Relaxed structures: In0.125Ga0.875As/Al0.5625Ga0.4375As0.9375Sb0.0625 on In0.125Ga0.875As(001)

Each layer is strained to the substrate's lattice, and an alloy is one quasirandom cell.

Bulk Al0.5625Ga0.4375As0.9375Sb0.0625, strained in its (001) plane (9 Al, 15 As, 7 Ga and 1 Sb atoms), relaxed in r2SCAN+rVV10:
32
Lattice="8.0681 0 0 0 8.0681 0 0 0 11.3514" pbc="T T T"
Al 0.014 4.035 0.73
Ga 4.013 4.036 0.735
Al 0.001 8.065 0.709
Ga 4.031 8.065 0.712
As 6.053 0 2.127
As 2.013 4.031 2.13
As 6.049 4.034 2.129
As 2.015 8.067 2.127
Al 2.022 2.028 3.527
Al 6.046 2.015 3.541
Ga 2.022 6.036 3.521
Al 6.046 6.052 3.539
As 0.014 2.038 4.936
As 4.02 2.035 4.943
As 0.013 6.031 4.936
As 4.019 6.033 4.942
Al 0.098 8.066 6.293
Ga 3.947 8.065 6.315
Al 0.006 4.035 6.387
Al 4.028 4.035 6.39
As 2.013 -0.001 7.805
Sb 6.053 0.003 7.805
As 2.017 4.034 7.803
As 6.051 4.033 7.8
Ga 2.02 2.021 9.224
Ga 2.018 6.046 9.224
Al 6.053 2.119 9.312
Ga 6.05 5.966 9.297
As 0.021 2.03 10.673
As 4.016 2.033 10.671
As 0.017 6.036 10.669
As 4.019 6.034 10.668

A superlattice of the two layers (14 Al, 47 As, 30 Ga, 4 In and 1 Sb atoms), relaxed in r2SCAN:
96
Lattice="8.0681 0 0 0 8.0681 0 0 0 34.1474" pbc="T T T"
Ga 0.022 4.058 0.676
Ga 4.014 4.054 0.688
Ga 4.009 8.047 0.699
In 0.02 8.055 0.688
As 6.055 4.13 2.047
As 2.016 4.037 2.141
As 5.957 7.971 2.138
As 2.104 0.003 2.228
Ga 2.033 2.037 3.597
In 6.038 2.039 3.58
Ga 2.03 6.035 3.592
Ga 6.034 6.03 3.584
As 4.034 6.034 5.015
As 8.065 6.048 4.993
As 0.088 2.017 5.072
As 3.948 2.027 5.096
Ga 0.015 4.049 6.439
Ga 4.021 4.048 6.441
Ga 4.02 8.049 6.443
Ga 0.014 8.051 6.439
As 2.03 4.047 7.842
As 6.038 4.033 7.821
As 6.051 8.067 7.842
As 2.017 8.055 7.863
Ga 2.032 2.031 9.244
Ga 6.035 2.031 9.244
Ga 2.031 6.037 9.242
Ga 6.034 6.036 9.242
As 0.001 2.105 10.612
As 0.011 5.964 10.589
As 4.032 2.014 10.691
As 4.018 6.051 10.669
Ga 0.021 4.05 12.087
Ga 4.019 4.047 12.091
In 0.023 8.055 12.103
Ga 4.014 8.052 12.099
As 2.022 4.033 13.543
As 6.054 4.122 13.455
As 5.955 7.974 13.546
As 2.114 0.003 13.635
Ga 2.042 2.037 15.005
In 6.042 2.037 14.993
Ga 2.035 6.032 14.996
Ga 6.032 6.027 14.985
As 4.037 6.027 16.425
As 8.064 6.048 16.386
As 0.098 2.015 16.482
As 3.952 2.032 16.515
Al 0.007 4.053 17.828
Al 0.016 8.044 17.833
Ga 4.025 4.051 17.874
Ga 4.018 8.044 17.85
As 2.004 4.051 19.243
As 6.057 8.064 19.24
As 6.062 4.036 19.252
As 2.01 8.046 19.269
Al 2.018 2.033 20.632
Al 6.05 2.013 20.653
Ga 2.018 6.03 20.663
Al 6.05 6.053 20.659
As 0.015 2.041 22.047
As 4.019 2.039 22.048
As 0.007 6.029 22.063
As 4.025 6.031 22.064
Al 0.098 0.002 23.403
Ga 3.95 0.001 23.425
Al 0.003 4.033 23.503
Al 4.03 4.032 23.504
As 2.012 0 24.91
Sb 6.056 0.007 24.916
As 2.016 4.034 24.913
As 6.051 4.033 24.915
Ga 2.017 2.02 26.329
Ga 2.015 6.049 26.331
Al 6.056 2.12 26.422
Ga 6.053 5.97 26.406
As 0.022 2.032 27.784
As 4.015 2.028 27.766
As 0.019 6.036 27.785
As 4.016 6.039 27.768
Ga 4.032 0.001 29.168
Al 8.066 0.001 29.172
Al 0.019 4.033 29.197
Ga 4.005 4.032 29.169
As 2.016 0.011 30.583
As 6.049 0.004 30.591
As 2.031 4.023 30.591
As 6.028 4.031 30.559
Al 2.04 2.025 32.005
Al 6.025 2.034 31.992
Ga 2.038 6.044 31.96
Al 6.025 6.035 31.975
As 8.065 2.113 33.346
As 0.011 5.965 33.308
As 4.033 2.013 33.445
As 4.014 6.055 33.404
